Relaxed surfaces of GeTiO4 (P3121)

Miller indices refer to the conventional cell with roughly a = 5.3 Å, c = 11.8 Å. A slab's termination, or an adsorbate's site, needn't be the most stable one. Unless it was free, the lattice is the bulk crystal's, which may come from another functional.

A (01-12) slab (9 Ge, 36 O and 9 Ti atoms), relaxed in r2SCAN with the first 18 atoms held:
54
Lattice="5.3245 0 0 0 14.9077 0 0 0 26.2769" pbc="T T F"
O 1.422 6.913 11.681
O 4.097 14.368 11.752
Ge 4.108 4.401 12.69
Ti 1.443 11.852 12.687
O 0.785 1.157 12.769
O 3.489 8.669 12.773
O 3.117 3.005 13.028
O 0.401 10.414 13.041
Ti 2.439 7.239 13.138
Ge 5.096 14.693 13.138
O 0.401 4.064 13.235
O 3.117 11.473 13.248
O 3.489 5.809 13.504
O 0.785 13.321 13.508
Ti 1.443 2.626 13.59
Ge 4.108 10.077 13.587
O 4.097 0.11 14.525
O 1.422 7.565 14.596
O 0.498 2.946 8.539
O 3.164 10.468 8.514
O 1.152 5.779 9.212
O 3.708 13.159 9.236
O 3.025 1.23 9.431
O 0.547 8.612 9.386
Ti 4.169 9.276 9.539
Ge 1.405 1.83 9.59
O 0.468 0.362 9.702
O 3.184 7.781 9.735
Ge 3.065 11.656 9.843
Ti 0.392 4.255 9.859
Ge 1.53 7.299 9.97
Ti 4.096 14.757 9.989
O 4.132 10.586 10.813
O 1.667 11.994 10.841
O 1.408 3.097 10.857
O 4.269 4.593 10.937
O 4.269 9.885 15.34
O 1.667 2.484 15.436
O 1.408 11.381 15.42
O 4.132 3.892 15.464
Ge 1.53 7.179 16.307
Ti 4.096 14.628 16.288
Ge 3.065 2.822 16.434
Ti 0.392 10.223 16.418
O 3.184 6.697 16.541
O 0.468 14.116 16.575
Ti 4.169 5.202 16.738
Ge 1.405 12.648 16.687
O 3.025 13.248 16.846
O 0.547 5.866 16.891
O 3.708 1.319 17.041
O 1.152 8.699 17.065
O 0.498 11.532 17.738
O 3.164 4.01 17.763
